Relaxed structures from a DFT study of an O vacancy near the interface of amorphous Al2O3 on amorphous InGaZnO4

They can include metastable forms and reference structures, such as a clean host or a free molecule. Learned potentials proposed many of the starting structures, and made any amorphous part.

A reaction's end (Al52Ga20HIn20O157Zn20, charge +1), relaxed in r2SCAN:
270
Lattice="11 0 0 0 11 0 0 0 25.6374" pbc="T T T"
O 0.282 9.91 0.247
Ga 8.287 3.707 0.345
O 7.586 9.483 0.303
In 2.543 3.928 0.515
O 5.614 7.114 0.475
Zn 6.912 0.263 0.684
Zn 3.596 0.515 0.712
Ga 5.668 5.267 1.111
O 8.924 5.312 1.071
In 3.537 7.485 1.138
O 1.372 7.704 1.118
In 9.441 9.091 1.128
O 5.897 3.237 1.19
In 10.924 6.119 1.16
O 3.815 5.364 1.342
O 3.11 2.197 1.634
O 9.079 2.632 1.637
O 3.357 9.748 1.568
Zn 10.979 2.862 1.681
O 0.416 0.945 1.769
Zn 1.484 9.651 1.849
O 5.689 0.3 2.231
O 0.912 4.459 2.177
O 9.685 7.488 2.548
Ga 5.801 2.09 2.582
O 8.846 10.549 2.58
O 6.402 5.579 2.859
Zn 8.451 5.768 2.961
O 4.378 7.691 3.091
Ga 10.425 0.285 3.17
Ga 2.876 2.007 3.436
O 0.446 9.689 3.51
In 4.345 9.879 3.454
Zn 8.857 2.811 3.558
O 1.152 6.705 3.686
O 7.166 1.983 3.818
O 4.621 2.67 3.903
Zn 5.036 4.688 4.02
Ga 1.371 4.856 3.964
Ga 10.803 7.924 3.977
O 2.933 0.321 4.099
O 9.328 4.517 4.249
O 1.644 2.978 4.336
Zn 2.964 7.097 4.322
In 6.101 7.346 4.337
In 7.529 10.912 4.313
O 6.122 9.417 4.405
O 10.099 1.436 4.556
O 3.236 5.158 4.57
Zn 1.67 10.144 5.033
O 7.977 6.899 5.052
O 3.059 8.825 5.141
Ga 5.731 2.381 5.532
O 6.219 4.182 5.531
Zn 0.12 2.879 5.647
O 8.861 10.088 5.702
O 10.719 8.067 5.767
O 0.843 4.86 5.864
O 6.667 0.911 6.047
In 8.304 4.975 5.983
O 5.086 6.793 6.121
In 2.787 4.006 6.364
O 4.133 2.288 6.57
Zn 0.334 6.483 6.745
In 8.758 8.213 6.698
O 0.933 10.703 6.742
In 9.87 0.498 6.812
In 3.949 8.278 6.972
Zn 2.75 0.88 7.105
O 9.719 2.614 7.081
O 1.488 2.496 7.165
Zn 5.656 5.368 7.39
O 9.455 6.231 7.398
O 4.205 10.371 7.356
O 1.827 7.606 7.597
O 7.427 4.436 7.814
O 7.026 8.778 7.811
In 6.409 10.813 7.773
Ga 0.872 9.204 7.86
O 3.988 4.486 8.01
O 8.437 0.398 8.401
In 8.054 2.562 8.546
Ga 4.375 2.698 8.536
O 10.159 8.894 8.473
O 6.041 1.885 8.651
In 0.241 3.065 8.78
Zn 8.538 5.528 9.036
O 3.31 1.155 9.104
O 4.215 8.295 9.092
O 5.924 6.084 9.287
O 1.958 9.72 9.339
Ga 3.877 10.188 9.256
O 10.919 1.055 9.353
Zn 2.255 7.559 9.584
O 9.453 3.841 9.657
In 6.319 8.127 9.672
O 5.668 10.404 9.908
Zn 1.612 0.511 10.015
O 1.666 3.907 10.013
Ga 9.989 7.933 10.075
O 8.317 7.085 10.222
Ga 4.687 5.264 10.347
In 9.361 0.198 10.414
O 4.513 3.396 10.383
O 0.477 6.934 10.39
Zn 5.999 1.372 10.571
O 7.931 1.725 10.667
O 3.185 6.369 10.78
Ga 2.849 2.999 11.184
O 9.747 9.362 11.276
O 2.125 1.383 11.623
In 1.198 5.335 11.613
In 9.152 3.04 11.707
O 3.404 9.34 11.795
O 5.413 5.904 12.029
Zn 7.494 6.355 11.972
Ga 4.219 7.488 11.972
O 5.913 8.442 11.982
O 5.17 1.222 12.272
O 10.972 3.658 12.295
Zn 5.048 10.311 12.304
O 10.069 1.009 12.468
O 8.108 4.644 12.46
O 2.804 4.187 12.566
Ga 0.871 1.251 12.932
Ga 9.8 8.929 13.079
O 8.304 7.77 13.246
Ga 2.288 9.121 13.277
Zn 4.34 4.859 13.426
O 0.542 8.278 13.403
O 3.239 7.363 13.501
O 0.573 5.614 13.647
Ga 5.941 2.019 13.692
O 7.806 2.198 13.757
Ga 6.687 8.451 13.793
O 1.49 10.752 13.832
O 5.869 3.824 14.031
Al 0.047 3.996 14.091
Al 7.726 4.088 14.086
O 6.263 10.207 14.063
O 0.781 2.375 14.35
Al 0.642 6.996 14.64
O 9.506 9.989 14.55
In 9.319 1.104 14.766
O 9.406 3.823 14.865
O 7.442 5.598 15.07
O 3.079 9.252 15.089
O 5.716 7.623 15.236
O 4.107 5.702 15.331
Al 3.622 7.525 15.313
O 5.331 1.459 15.388
O 10.198 7.27 15.6
Al 1.893 10.461 15.57
O 1.96 6.784 15.75
Al 6.192 10.938 15.671
O 3.044 3.384 15.784
Al 5.799 5.719 15.841
O 0.662 4.251 16.017
Al 8.644 6.513 16.044
Al 9.809 9.014 16.029
Al 1.372 2.502 16.069
Al 2.44 5.045 16.056
O 7.839 0.323 16.222
O 2.218 0.986 16.296
O 8.171 8.273 16.344
Al 4.583 2.775 16.392
O 0.447 9.698 16.357
O 10.494 1.877 16.52
Al 9.786 3.583 16.681
O 5.714 4.127 16.788
O 5.526 9.771 16.804
Al 6.502 8.236 16.937
O 8.927 5.175 17.209
O 8.052 2.84 17.251
O 3.945 7.68 17.285
O 6.633 6.409 17.388
Al 7.257 4.36 17.625
O 2.723 10.186 17.743
Al 7.898 1.175 17.771
O 2.502 5.206 17.834
Al 4.174 9.326 17.84
O 4.273 1.953 17.913
Al 2.62 1.06 18.132
O 1.526 2.586 18.051
Al 0.975 9.603 18.066
Al 2.707 6.879 18.305
O 10.319 3.537 18.504
O 6.476 0.571 18.648
Al 10.87 1.8 18.642
O 1.36 7.965 18.553
O 10.179 9.115 18.564
Al 1.163 4.304 18.663
O 6.734 8.522 18.723
O 0.849 0.212 18.847
O 9.301 0.841 18.785
O 0.136 5.758 18.939
Al 9.46 5.066 19.213
Al 7.205 6.811 19.151
O 7.455 4.764 19.342
O 8.942 6.851 19.333
Al 10.691 7.463 19.277
Al 5.099 1.556 19.455
O 4.549 9.373 19.64
Al 9.48 10.32 19.663
Al 6.379 10.009 19.773
O 3.32 0.933 19.89
O 3.45 6.747 19.919
O 1.921 4.226 20.353
O 5.948 6.418 20.365
O 0.443 1.927 20.457
O 5.938 2.852 20.464
O 7.984 10.18 20.508
Al 0.973 0.205 20.728
Al 4.834 7.793 20.701
Al 6.162 4.658 20.782
O 5.559 0.391 20.876
O 9.752 4.723 20.948
O 2.095 9.759 20.89
Al 3.762 10.532 20.926
O 0.08 7.51 21.015
Al 2.938 5.504 21.061
O 10.442 10.378 21.1
Al 1.299 3.002 21.489
O 6.173 8.798 21.492
O 4.382 4.681 21.75
Al 6.59 1.692 21.806
Al 0.023 5.804 21.808
Al 1.64 8.171 21.783
O 3.632 8.121 22.036
O 1.788 6.282 22.148
Al 7.588 9.627 22.132
O 8.249 2.37 22.248
O 7.178 4.89 22.309
Al 8.875 4.202 22.402
O 1.004 0.472 22.548
O 2.696 2.446 22.512
O 0.419 3.976 22.642
O 3.867 10.897 22.762
Al 4.13 3.372 22.926
Al 10.606 10.254 22.889
O 7.004 0.127 22.999
O 9.049 9.093 23.002
O 5.597 2.403 23.123
O 9.751 5.957 23.092
Al 2.474 0.84 23.327
O 0.766 8.857 23.295
H 5.099 6.514 23.558
Al 6.624 5.765 23.732
Al 4.149 8.028 23.667
Al 5.369 10.872 23.72
Al 9.272 7.485 23.77
Al 8.699 1.725 23.865
O 9.996 0.539 24.194
O 9.306 3.541 24.212
O 7.543 7.203 24.178
Al 0.095 3.919 24.341
O 5.401 9.146 24.256
O 4.064 3.535 24.688
O 2.841 7.987 24.771
O 2.167 0.526 24.991
Al 5.711 2.675 25.021
Al 1.032 8.38 25.028
O 6.634 4.606 25.065
O 5.191 0.839 25.195
O 7.499 1.966 25.18
O 0.983 5.148 25.209
O 10.238 7.671 25.246
Al 6.583 8.258 25.253
O 0.59 2.571 25.366
Al 0.456 0.739 25.53

A reaction's end (Al52Ga20HIn20O157Zn20, charge +1), relaxed in r2SCAN:
270
Lattice="11 0 0 0 11 0 0 0 25.6374" pbc="T T T"
O 0.331 9.934 0.185
Ga 8.285 3.796 0.317
O 7.639 9.528 0.257
In 2.561 3.967 0.508
Zn 6.984 0.297 0.699
Zn 3.586 0.565 0.712
O 5.7 7.199 0.656
Ga 5.69 5.296 1.106
O 8.96 5.361 1.102
In 3.569 7.522 1.133
O 1.409 7.749 1.127
In 9.48 9.125 1.07
O 5.834 3.232 1.176
In 10.95 6.163 1.194
O 3.837 5.397 1.33
O 3.079 2.224 1.648
O 9.081 2.689 1.589
Zn 10.98 2.914 1.615
O 3.369 9.811 1.582
O 0.407 0.988 1.714
Zn 1.487 9.689 1.825
O 0.932 4.482 2.177
O 5.828 0.302 2.34
O 9.668 7.563 2.541
O 8.821 10.63 2.464
Ga 5.812 2.131 2.586
O 6.395 5.564 2.877
Zn 8.45 5.838 2.975
Ga 10.392 0.329 3.092
O 4.305 7.707 3.115
Ga 2.85 2.046 3.446
Zn 8.867 2.896 3.501
O 0.421 9.748 3.483
In 4.285 9.89 3.494
O 1.071 6.731 3.691
O 7.185 2.094 3.815
O 4.604 2.69 3.899
Zn 4.992 4.706 3.996
Ga 1.344 4.886 3.976
Ga 10.759 8 3.98
O 2.903 0.365 4.125
In 7.394 10.934 4.131
O 9.364 4.567 4.258
Zn 2.884 7.127 4.311
In 6.042 7.335 4.313
O 1.633 3.022 4.367
O 10.123 1.492 4.483
O 6.044 9.4 4.454
O 3.208 5.197 4.578
O 7.94 6.9 5.002
Zn 1.613 10.212 5.04
O 2.964 8.853 5.138
Ga 5.701 2.43 5.522
O 6.176 4.233 5.537
O 8.78 10.074 5.476
Zn 0.119 2.979 5.666
O 10.665 8.14 5.778
O 6.574 0.897 5.934
O 0.849 4.93 5.898
In 8.287 4.99 5.97
O 5.052 6.839 6.132
In 2.782 4.067 6.403
In 9.772 0.567 6.481
O 4.124 2.342 6.596
In 8.67 8.252 6.597
O 0.828 10.766 6.73
Zn 0.284 6.548 6.75
O 9.704 2.65 7.014
In 3.874 8.309 6.95
Zn 2.714 0.949 7.124
O 1.477 2.543 7.183
O 4.129 10.416 7.318
Zn 5.648 5.405 7.373
O 9.401 6.314 7.393
O 1.739 7.695 7.616
In 6.34 10.829 7.666
O 7.417 4.444 7.794
O 7.031 8.821 7.798
Ga 0.806 9.306 7.892
O 3.999 4.527 8.042
O 8.426 0.422 8.127
In 8.069 2.558 8.495
O 6.063 1.881 8.637
Ga 4.403 2.725 8.556
O 10.107 9.054 8.621
In 0.236 3.059 8.813
Zn 8.519 5.526 9.026
O 3.309 1.188 9.137
O 4.182 8.34 9.057
Ga 3.86 10.239 9.225
O 5.928 6.126 9.265
O 1.938 9.78 9.349
O 10.927 1.127 9.552
O 9.413 3.808 9.629
Zn 2.25 7.625 9.583
In 6.297 8.159 9.659
O 5.681 10.4 9.816
O 1.714 3.905 9.985
In 9.341 10.913 9.969
Zn 1.621 0.52 10.139
Ga 9.984 7.901 10.132
O 8.316 7.071 10.229
Ga 4.689 5.288 10.319
O 4.554 3.42 10.379
O 0.494 6.939 10.385
Zn 6.092 1.276 10.553
O 8.046 1.486 10.576
O 3.2 6.414 10.756
Ga 2.889 2.997 11.167
O 9.759 9.37 11.302
In 1.256 5.351 11.581
O 2.172 1.407 11.716
In 9.17 2.841 11.675
O 3.377 9.36 11.827
O 5.891 8.485 11.95
O 5.435 5.927 12.005
Zn 7.518 6.259 11.953
Ga 4.222 7.509 11.97
O 10.94 3.718 12.145
O 5.215 1.223 12.243
O 8.115 4.513 12.388
Zn 5.006 10.326 12.375
O 2.848 4.227 12.51
O 10.126 1.131 12.779
Ga 0.949 1.301 13.069
Ga 9.792 8.902 13.091
O 8.298 7.718 13.206
Ga 2.272 9.113 13.308
Zn 4.354 4.893 13.408
O 0.544 8.246 13.42
O 3.251 7.343 13.502
Ga 5.919 2.037 13.695
O 0.652 5.568 13.687
O 7.773 2.183 13.804
Ga 6.69 8.423 13.752
Al 10.996 3.979 13.89
O 1.492 10.753 13.901
O 5.863 3.843 14.022
Al 7.754 4.051 14.051
O 6.26 10.18 14.053
O 1.009 2.614 14.336
O 9.478 9.902 14.579
Al 0.659 6.963 14.666
In 9.292 1.028 14.769
O 9.476 3.862 14.823
O 7.457 5.564 15.029
O 3.089 9.232 15.094
O 5.72 7.601 15.2
O 4.119 5.683 15.341
Al 3.653 7.509 15.31
O 5.314 1.43 15.381
O 10.21 7.213 15.624
Al 1.912 10.431 15.627
Al 6.194 10.914 15.656
Al 5.82 5.642 15.809
O 1.98 6.771 15.78
O 3.056 3.38 15.874
Al 8.646 6.452 16.038
Al 1.374 2.505 16.102
Al 2.487 5.044 16.112
Al 9.803 8.956 16.058
O 7.839 0.246 16.229
O 2.223 0.977 16.313
O 10.519 1.851 16.384
Al 4.58 2.72 16.425
O 0.694 4.243 16.419
O 8.168 8.204 16.352
O 0.452 9.647 16.373
Al 9.824 3.538 16.658
O 5.732 4.057 16.777
O 5.529 9.755 16.791
Al 6.482 8.196 16.903
O 8.073 2.751 17.192
O 8.9 5.092 17.181
O 6.602 6.368 17.348
O 3.963 7.694 17.272
Al 7.275 4.248 17.607
O 2.709 10.148 17.738
Al 7.927 1.109 17.767
Al 4.195 9.329 17.849
O 4.274 1.883 17.947
O 2.584 5.226 17.885
O 1.507 2.496 18.123
Al 0.961 9.556 18.079
Al 2.612 1.02 18.157
Al 2.738 6.905 18.3
Al 1.105 4.3 18.448
O 10.259 3.446 18.529
O 10.145 9.064 18.529
O 1.339 7.926 18.614
O 6.503 0.536 18.659
O 6.711 8.477 18.707
O 9.339 0.791 18.779
Al 10.888 1.775 18.77
O 0.837 0.137 18.913
O 0.078 5.705 18.893
Al 7.181 6.747 19.076
Al 9.418 4.975 19.216
O 8.897 6.77 19.247
Al 10.607 7.388 19.195
O 7.451 4.662 19.319
Al 5.122 1.514 19.474
O 4.557 9.358 19.646
Al 9.527 10.278 19.677
Al 6.42 9.975 19.783
O 3.263 0.869 19.933
O 3.529 6.782 19.885
O 1.853 4.24 20.264
O 5.992 6.355 20.326
O 0.433 1.873 20.547
O 5.924 2.811 20.485
O 8.03 10.194 20.527
Al 4.948 7.75 20.645
Al 1.04 0.164 20.769
Al 6.155 4.615 20.79
O 5.552 0.36 20.869
Al 2.929 5.476 20.897
O 2.14 9.648 20.946
O 9.703 4.668 20.971
O 10.832 7.444 20.968
Al 3.804 10.499 20.953
O 10.526 10.254 21.113
Al 1.333 3.033 21.447
O 6.23 8.795 21.419
O 4.319 4.653 21.671
Al 1.233 8.262 21.668
Al 10.985 5.75 21.764
Al 6.561 1.658 21.852
O 1.821 6.474 21.938
H 3.121 7.332 22.124
O 3.923 7.918 22.147
Al 7.593 9.628 22.148
O 8.213 2.367 22.267
O 7.107 4.902 22.344
Al 8.773 4.234 22.427
O 2.704 2.425 22.471
O 1.034 0.394 22.584
O 0.578 4.106 22.616
O 3.888 10.868 22.771
Al 4.115 3.391 22.914
Al 10.573 10.271 22.938
O 6.95 0.101 23.001
O 9.039 9.1 23.037
O 5.579 2.426 23.135
O 9.79 5.946 23.102
Al 2.509 0.839 23.318
O 0.68 8.814 23.288
Al 6.431 5.848 23.751
Al 9.286 7.466 23.796
Al 4.408 7.646 23.84
Al 5.352 10.78 23.787
Al 8.714 1.781 23.881
O 9.995 0.576 24.185
O 9.334 3.575 24.168
O 7.597 7.16 24.249
Al 0.119 4.007 24.3
O 5.435 9.084 24.301
O 4.037 3.521 24.679
O 2.898 7.912 24.728
O 2.194 0.585 24.986
Al 5.7 2.67 25.019
Al 1.091 8.353 25.009
O 6.662 4.638 25.105
O 5.21 0.819 25.23
O 7.503 1.997 25.174
O 1 5.206 25.218
O 0.594 2.624 25.307
O 10.287 7.668 25.254
Al 6.651 8.246 25.291
Al 0.479 0.785 25.493

A reaction's end (Al52Ga20HIn20O157Zn20, charge +1), relaxed in r2SCAN:
270
Lattice="11 0 0 0 11 0 0 0 25.6374" pbc="T T T"
O 0.286 9.907 0.228
Ga 8.3 3.722 0.33
O 7.584 9.481 0.275
In 2.543 3.928 0.501
O 5.617 7.118 0.483
Zn 6.967 0.27 0.719
Zn 3.567 0.527 0.698
Ga 5.664 5.267 1.101
O 8.919 5.325 1.078
In 3.535 7.484 1.125
O 1.371 7.71 1.117
In 9.439 9.089 1.087
O 5.873 3.235 1.182
In 10.922 6.124 1.167
O 3.812 5.364 1.326
O 3.098 2.198 1.638
O 9.094 2.647 1.621
O 3.352 9.774 1.574
O 0.412 0.946 1.742
Zn 10.995 2.867 1.663
Zn 1.473 9.658 1.842
O 0.916 4.466 2.173
O 5.797 0.289 2.329
O 9.656 7.515 2.536
O 8.803 10.599 2.477
Ga 5.801 2.113 2.587
O 6.383 5.576 2.853
Zn 8.435 5.799 2.967
Ga 10.381 0.293 3.113
O 4.33 7.684 3.086
Ga 2.849 2.021 3.44
Zn 8.864 2.862 3.533
O 0.405 9.708 3.491
In 4.286 9.87 3.48
O 1.092 6.714 3.687
O 7.175 2.061 3.814
O 4.599 2.677 3.897
Zn 5.005 4.694 4.005
Ga 1.346 4.869 3.968
Ga 10.756 7.953 3.976
O 2.893 0.337 4.106
In 7.404 10.92 4.171
O 1.619 2.997 4.341
O 9.347 4.551 4.252
Zn 2.909 7.104 4.305
In 6.049 7.328 4.334
O 6.046 9.391 4.441
O 10.109 1.458 4.503
O 3.212 5.172 4.566
O 7.941 6.889 5.021
Zn 1.614 10.173 5.038
O 2.986 8.832 5.124
Ga 5.699 2.413 5.529
O 6.188 4.213 5.53
O 8.789 10.066 5.516
Zn 0.123 2.946 5.666
O 10.667 8.104 5.769
O 0.847 4.906 5.884
O 6.579 0.886 5.954
In 8.295 4.98 5.982
O 5.038 6.812 6.129
In 2.782 4.049 6.394
In 9.783 0.547 6.54
O 4.119 2.323 6.588
In 8.693 8.239 6.633
O 0.843 10.741 6.727
Zn 0.296 6.524 6.754
O 9.699 2.642 7.023
In 3.877 8.293 6.957
Zn 2.717 0.924 7.122
O 1.476 2.528 7.177
O 4.134 10.394 7.323
Zn 5.647 5.393 7.389
O 9.416 6.285 7.401
O 1.751 7.674 7.609
In 6.346 10.819 7.689
O 7.418 4.44 7.804
O 7.02 8.8 7.793
Ga 0.811 9.284 7.897
O 3.991 4.508 8.031
O 8.422 0.413 8.179
In 8.066 2.559 8.522
O 6.056 1.882 8.639
Ga 4.39 2.713 8.559
O 10.103 9.016 8.583
In 0.232 3.054 8.806
Zn 8.529 5.517 9.041
O 3.31 1.169 9.121
O 4.186 8.32 9.064
Ga 3.861 10.214 9.236
O 5.918 6.109 9.275
O 1.938 9.756 9.35
O 10.931 1.095 9.482
Zn 2.243 7.592 9.586
O 9.429 3.811 9.651
In 6.301 8.144 9.663
O 5.684 10.395 9.823
O 1.686 3.896 10.006
Zn 1.622 0.515 10.103
Ga 9.98 7.902 10.116
In 9.332 10.966 10.055
O 8.308 7.073 10.226
Ga 4.685 5.28 10.342
O 4.53 3.414 10.383
O 0.477 6.918 10.371
Zn 6.077 1.286 10.555
O 8.029 1.543 10.595
O 3.192 6.399 10.767
Ga 2.872 3 11.191
O 9.754 9.365 11.288
In 1.201 5.324 11.6
O 2.161 1.393 11.685
In 9.174 2.873 11.727
O 3.39 9.361 11.806
O 5.429 5.924 12.018
Zn 7.52 6.289 11.968
Ga 4.222 7.506 11.966
O 5.899 8.477 11.956
O 5.199 1.223 12.239
O 10.953 3.675 12.26
O 8.11 4.55 12.402
Zn 5.01 10.324 12.372
O 2.831 4.223 12.537
O 10.098 1.053 12.713
Ga 0.917 1.266 13.015
Ga 9.798 8.938 13.093
O 8.306 7.749 13.217
Ga 2.289 9.122 13.298
Zn 4.348 4.888 13.424
O 0.547 8.277 13.403
O 3.255 7.365 13.501
O 0.605 5.608 13.648
Ga 5.924 2.037 13.68
O 7.78 2.186 13.754
Ga 6.693 8.438 13.762
O 1.518 10.75 13.881
O 5.867 3.841 14.027
Al 0.06 3.994 14.05
Al 7.746 4.063 14.057
O 6.254 10.191 14.057
O 0.961 2.494 14.336
Al 0.658 6.991 14.64
O 9.488 9.94 14.585
In 9.31 1.072 14.762
O 9.436 3.806 14.839
O 7.47 5.58 15.046
O 3.114 9.247 15.098
O 5.74 7.612 15.221
O 4.123 5.704 15.335
Al 3.646 7.519 15.314
O 5.32 1.451 15.37
O 10.215 7.246 15.604
Al 1.934 10.45 15.613
Al 6.19 10.933 15.658
O 3.069 3.401 15.821
Al 5.824 5.692 15.818
O 1.978 6.789 15.752
Al 8.658 6.494 16.039
Al 1.405 2.518 16.076
O 0.667 4.264 16.089
Al 2.452 5.052 16.072
Al 9.83 8.983 16.053
O 7.832 0.315 16.215
O 2.244 0.993 16.305
Al 4.598 2.766 16.396
O 8.191 8.245 16.362
O 0.471 9.675 16.363
O 10.53 1.869 16.478
Al 9.828 3.578 16.66
O 5.742 4.106 16.776
O 5.542 9.762 16.799
Al 6.513 8.219 16.924
O 8.078 2.82 17.238
O 8.94 5.155 17.2
O 3.966 7.674 17.289
O 6.645 6.391 17.372
Al 7.281 4.335 17.612
O 2.735 10.175 17.727
Al 7.91 1.162 17.762
O 2.526 5.21 17.848
Al 4.193 9.321 17.837
O 4.295 1.941 17.918
Al 2.638 1.057 18.135
O 1.542 2.574 18.064
Al 0.988 9.589 18.071
Al 2.728 6.88 18.311
O 10.327 3.518 18.501
Al 10.887 1.79 18.641
Al 1.168 4.302 18.637
O 1.374 7.956 18.569
O 10.185 9.098 18.553
O 6.493 0.56 18.652
O 6.737 8.505 18.716
O 0.864 0.198 18.848
O 9.32 0.821 18.765
O 0.139 5.748 18.93
Al 7.211 6.793 19.135
Al 9.467 5.047 19.203
O 7.461 4.742 19.332
O 8.946 6.834 19.327
Al 10.695 7.447 19.272
Al 5.115 1.54 19.457
O 4.559 9.366 19.638
Al 9.488 10.305 19.654
Al 6.391 9.994 19.766
O 3.336 0.918 19.891
O 3.465 6.742 19.925
O 1.922 4.224 20.343
O 5.96 6.404 20.357
O 0.448 1.912 20.459
O 5.944 2.837 20.472
O 7.994 10.169 20.506
Al 0.98 0.193 20.725
Al 4.848 7.781 20.698
Al 6.171 4.645 20.771
O 5.572 0.375 20.879
O 9.756 4.71 20.942
O 2.106 9.752 20.891
Al 3.776 10.518 20.93
O 0.082 7.498 21.01
Al 2.946 5.493 21.055
O 10.45 10.36 21.091
Al 1.304 3 21.476
O 6.185 8.783 21.491
O 4.389 4.669 21.748
Al 6.594 1.677 21.808
Al 0.03 5.791 21.798
Al 1.645 8.16 21.773
O 3.641 8.12 22.03
O 1.796 6.276 22.141
Al 7.593 9.621 22.13
O 8.25 2.362 22.248
O 7.179 4.877 22.306
Al 8.877 4.195 22.394
O 1.004 0.456 22.547
O 2.699 2.436 22.499
O 0.43 3.974 22.634
O 3.879 10.894 22.77
Al 4.135 3.356 22.919
Al 10.61 10.24 22.88
O 7.014 0.119 23.008
O 9.054 9.084 22.999
O 5.593 2.37 23.132
O 9.756 5.944 23.085
Al 2.477 0.833 23.314
O 0.77 8.844 23.286
H 5.102 6.514 23.561
Al 6.624 5.757 23.723
Al 4.149 8.032 23.66
Al 5.378 10.877 23.74
Al 9.275 7.473 23.759
Al 8.695 1.717 23.863
O 9.996 0.535 24.188
O 9.309 3.541 24.207
O 7.544 7.194 24.172
Al 0.098 3.927 24.331
O 5.399 9.143 24.254
O 4.064 3.521 24.681
O 2.844 7.99 24.768
O 2.164 0.528 24.977
Al 5.709 2.66 25.028
Al 1.033 8.375 25.019
O 6.638 4.606 25.064
O 5.204 0.824 25.236
O 7.504 1.967 25.185
O 0.978 5.155 25.209
O 10.242 7.661 25.235
Al 6.581 8.252 25.242
O 0.598 2.576 25.35
Al 0.451 0.741 25.506
